Relaxed point defects in CaLu2Rh2Si2Ge (Cmc21)

Each is one defect in a periodic cell, named by the atoms that it adds and removes. Nearby atoms may have rearranged, and its site needn't be the most stable one. Unless it was free, the lattice is the bulk crystal's, which may come from another functional.

One interstitial He atom (Ca10Ge10HeLu20Rh20Si20), relaxed in r2SCAN with the lattice free:
81
Lattice="0 10.585 -0.0003 -10.3833 -5.2925 0.0002 0 -0.0005 13.6649" pbc="T T T"
Si -8.304 1.278 0.512
Si -4.148 1.29 0.497
Si 0.001 1.294 0.508
Si -6.227 6.586 0.507
Si -2.078 6.583 0.497
Rh -8.304 -2.973 1.038
Rh -6.225 2.314 1.025
Rh -2.077 2.323 1.026
Rh -4.149 7.615 1.026
Rh 0 7.607 1.024
Ca -6.224 -0.753 1.598
Ca -2.066 -0.759 1.589
Ca -8.304 4.537 1.598
Ca -4.16 4.534 1.589
Ca -0.002 4.539 1.598
Lu -10.378 -3.678 3.406
Lu -8.304 1.606 3.407
Lu -4.148 1.61 3.406
Lu -6.231 6.907 3.406
Lu -2.077 6.902 3.406
Ge -8.304 -1.652 3.485
Ge -4.147 -1.661 3.485
Ge -10.381 3.624 3.484
Ge -6.228 3.624 3.484
Ge -2.079 3.632 3.485
Lu -6.222 -0.819 5.315
Lu -2.067 -0.825 5.321
Lu -8.304 4.47 5.311
Lu -4.158 4.467 5.321
Lu -0.003 4.474 5.314
Rh -8.304 -3.095 5.721
Rh -10.381 2.194 5.733
Rh -6.228 2.194 5.733
Rh -2.075 2.2 5.732
Rh -4.151 7.493 5.732
Si -10.381 -4.146 6.25
Si -8.304 1.131 6.249
Si -6.228 6.439 6.249
Si -4.149 1.148 6.259
Si -2.077 6.441 6.259
Si -8.304 -1.264 7.319
Si -4.146 -1.256 7.328
Si -10.374 4.037 7.343
Si -6.235 4.037 7.343
Si -2.08 4.037 7.328
Rh -6.226 -2.278 7.845
Rh -8.304 2.969 7.799
Rh 0.001 3.014 7.845
Rh -4.151 3.003 7.862
Rh -2.075 8.296 7.862
Ca -10.376 0.785 8.425
Ca -6.233 0.785 8.425
Ca -2.058 0.794 8.42
Ca -8.304 6.121 8.402
Ca -4.168 6.086 8.42
Lu -8.304 -1.576 10.237
Lu -4.126 -1.572 10.242
Lu -6.107 3.681 10.235
Lu -2.099 3.721 10.242
He -8.304 4.778 10.166
Lu -0.119 8.974 10.235
Ge -4.133 1.636 10.321
Ge -0.002 1.73 10.317
Ge -8.304 1.75 10.32
Ge -2.093 6.929 10.321
Ge -6.223 7.023 10.316
Lu -10.373 0.854 12.154
Lu -6.236 0.854 12.154
Lu -2.057 0.852 12.155
Lu -4.169 6.145 12.155
Lu -8.304 6.19 12.171
Rh -6.224 -2.16 12.579
Rh -8.304 3.09 12.618
Rh -4.151 3.123 12.559
Rh -0.002 3.132 12.578
Rh -2.074 8.416 12.559
Si -8.304 -1.124 13.1
Si -4.147 -1.109 13.096
Si -10.368 4.177 13.076
Si -6.241 4.177 13.076
Si -2.079 4.183 13.096
